Relaxed surfaces of ScHf15N31Li32 (Cm)

Miller indices refer to the conventional cell with roughly a = 22.5 Å, b = 13.0 Å, c = 5.4 Å, beta = 90.0°. A slab's termination, or an adsorbate's site, needn't be the most stable one. Unless it was free, the lattice is the bulk crystal's, which may come from another functional.

A (001) slab (30 Hf, 64 Li, 62 N and 2 Sc atoms), relaxed in r2SCAN with the first 63 atoms held:
158
Lattice="12.9891 0 0 6.4893 11.252 0 0 0 24.6212" pbc="T T F"
N 3.272 1.89 10.791
N 6.503 1.877 10.788
N 9.747 1.874 10.8
N 12.953 1.878 10.782
N 4.875 4.696 10.788
N 8.118 4.689 10.789
N 11.352 4.695 10.796
N 14.611 4.689 10.791
N 6.493 7.508 10.8
N 9.739 7.488 10.796
N 12.986 7.501 10.794
N 16.233 7.499 10.791
N 8.098 10.283 10.782
N 11.362 10.314 10.791
N 14.606 10.316 10.791
N 17.875 10.326 10.776
Li 0.029 0.017 11.562
Li 3.255 0.005 11.672
Li 6.49 0.003 11.665
Li 1.631 2.817 11.672
Li 4.865 2.81 11.669
Li 8.121 2.806 11.669
Li 11.355 2.856 11.693
Li 3.245 5.621 11.665
Li 6.488 5.633 11.669
Li 9.738 5.625 11.672
Li 12.987 5.619 11.67
Li 8.146 8.41 11.693
Li 11.356 8.444 11.67
Li 14.612 8.441 11.663
Li 17.825 8.421 11.689
Li 16.2 11.234 11.689
Li 3.218 1.859 12.949
Li 6.487 1.88 12.928
Li 12.991 1.919 12.931
Li 4.87 4.68 12.928
Li 8.103 4.681 12.928
Li 11.37 4.708 12.947
Li 14.607 4.698 12.936
Li 9.759 7.497 12.947
Li 12.983 7.5 12.939
Li 16.215 7.494 12.937
Li 8.152 10.295 12.931
Li 11.367 10.306 12.936
Li 14.593 10.302 12.937
Li 17.845 10.309 12.936
Li 9.758 1.861 12.952
Li 6.487 7.523 12.952
N 9.744 -0.001 13.821
N 4.869 2.813 13.812
N 8.115 2.811 13.813
N 11.357 2.807 13.825
N 14.608 2.844 13.814
N 6.49 5.625 13.813
N 9.733 5.622 13.815
N 12.985 5.633 13.819
N 16.236 5.634 13.811
N 4.867 8.441 13.821
N 8.105 8.435 13.825
N 11.367 8.434 13.819
N 14.609 8.439 13.816
N 9.761 11.234 13.814
N 12.992 11.25 13.811
Li 13.003 1.993 7.437
Li 8.223 10.268 7.437
Li 17.774 10.267 7.441
Li 3.186 1.841 7.503
Li 6.483 1.884 7.493
Li 9.772 1.854 7.5
Li 4.871 4.674 7.493
Li 8.097 4.677 7.493
Li 11.377 4.702 7.514
Li 14.605 4.708 7.508
Li 6.488 7.539 7.5
Li 9.757 7.507 7.514
Li 12.984 7.5 7.513
Li 16.221 7.504 7.505
Li 11.375 10.3 7.508
Li 14.604 10.303 7.505
N 4.869 2.813 8.386
N 8.114 2.813 8.388
N 11.36 2.808 8.409
N 14.607 2.848 8.397
N 6.491 5.624 8.388
N 9.734 5.623 8.387
N 12.986 5.634 8.393
N 16.237 5.637 8.386
N 8.108 8.438 8.409
N 11.368 8.434 8.393
N 14.612 8.441 8.391
N 17.857 8.443 8.409
N 9.765 11.23 8.397
N 12.995 11.25 8.386
N 16.236 11.251 8.409
Hf 4.852 0.934 9.571
Hf 8.08 0.929 9.563
Hf 3.234 3.737 9.571
Hf 6.485 3.746 9.587
Hf 13.001 3.728 9.587
Hf 9.734 3.778 9.57
Hf 4.842 6.535 9.563
Hf 8.136 6.545 9.57
Hf 11.372 6.569 9.606
Hf 14.604 6.561 9.593
Hf 9.725 9.4 9.587
Hf 12.98 9.373 9.593
Hf 16.238 9.38 9.573
Sc 1.708 0.987 9.655
Hf 11.274 1.006 9.687
Hf 6.504 9.264 9.687
Hf 4.852 0.933 15.009
Hf 8.083 0.928 15.001
Hf 3.232 3.736 15.009
Hf 6.484 3.746 15.01
Hf 13.001 3.727 15.009
Hf 9.735 3.774 15.01
Hf 4.842 6.538 15.001
Hf 8.133 6.548 15.01
Hf 11.372 6.569 15.034
Hf 14.601 6.559 15.021
Hf 9.723 9.4 15.009
Hf 12.977 9.371 15.021
Hf 16.235 9.378 14.994
Sc 1.694 0.979 15.089
Hf 11.291 0.994 15.133
Hf 6.502 9.284 15.133
N 3.27 1.889 16.219
N 6.502 1.877 16.21
N 9.745 1.873 16.232
N 12.954 1.875 16.204
N 4.874 4.695 16.21
N 8.116 4.689 16.212
N 11.352 4.694 16.218
N 14.609 4.685 16.216
N 6.491 7.506 16.232
N 9.737 7.489 16.218
N 12.984 7.5 16.216
N 16.231 7.497 16.214
N 8.096 10.285 16.204
N 11.357 10.315 16.216
N 14.604 10.315 16.214
N 17.87 10.323 16.197
Li 0.031 0.018 17.062
Li 3.245 -0.001 17.098
Li 6.484 0.001 17.096
Li 1.62 2.811 17.098
Li 4.879 2.818 17.092
Li 8.107 2.814 17.089
Li 11.366 2.869 17.128
Li 3.24 5.617 17.096
Li 6.488 5.617 17.089
Li 9.742 5.628 17.102
Li 12.985 5.612 17.099
Li 8.163 8.413 17.128
Li 11.349 8.445 17.099
Li 14.612 8.441 17.091
Li 17.808 8.416 17.121
Li 16.187 11.222 17.121
